Relaxed structures from a DFT study of gaseous InMe(NMe3); name: methyl(trimethylamine)indium

They can include metastable forms and fragments. An ion may have rearranged or come apart. Learned potentials proposed many of the starting structures.

The neutral form of InMe(NMe3) (4 C, 12 H, 1 In and 1 N atoms, singlet), relaxed in ωB97X-D3(BJ):
18
pbc="F F F"
In 1.468 -0.147 -1.814
C 2.737 0.177 0.006
H 2.671 1.222 0.364
H 2.477 -0.476 0.86
H 3.799 -0.012 -0.232
C -0.631 -1.345 0.437
N -0.622 -0.042 -0.221
C -0.504 1.043 0.75
C -1.801 0.129 -1.067
H -0.648 -2.142 -0.324
H -1.514 -1.472 1.095
H 0.279 -1.459 1.042
H 0.401 0.901 1.355
H -0.418 2.004 0.22
H -1.385 1.092 1.422
H -1.83 -0.667 -1.825
H -2.738 0.101 -0.476
H -1.742 1.094 -1.592

The cation of InMe(NMe3) (4 C, 12 H, 1 In and 1 N atoms, charge +1, doublet), relaxed in ωB97X-D3(BJ):
18
pbc="F F F"
In 1.354 -0.012 -1.458
C 2.952 0.183 0.026
H 2.922 1.217 0.4
H 2.744 -0.538 0.83
H 3.912 -0.03 -0.461
C -0.696 -1.353 0.458
N -0.639 -0.048 -0.236
C -0.584 1.056 0.746
C -1.808 0.112 -1.129
H -0.715 -2.168 -0.281
H -1.603 -1.424 1.082
H 0.185 -1.47 1.107
H 0.291 0.93 1.399
H -0.51 2.019 0.22
H -1.493 1.066 1.371
H -1.824 -0.701 -1.869
H -2.744 0.086 -0.548
H -1.744 1.074 -1.656
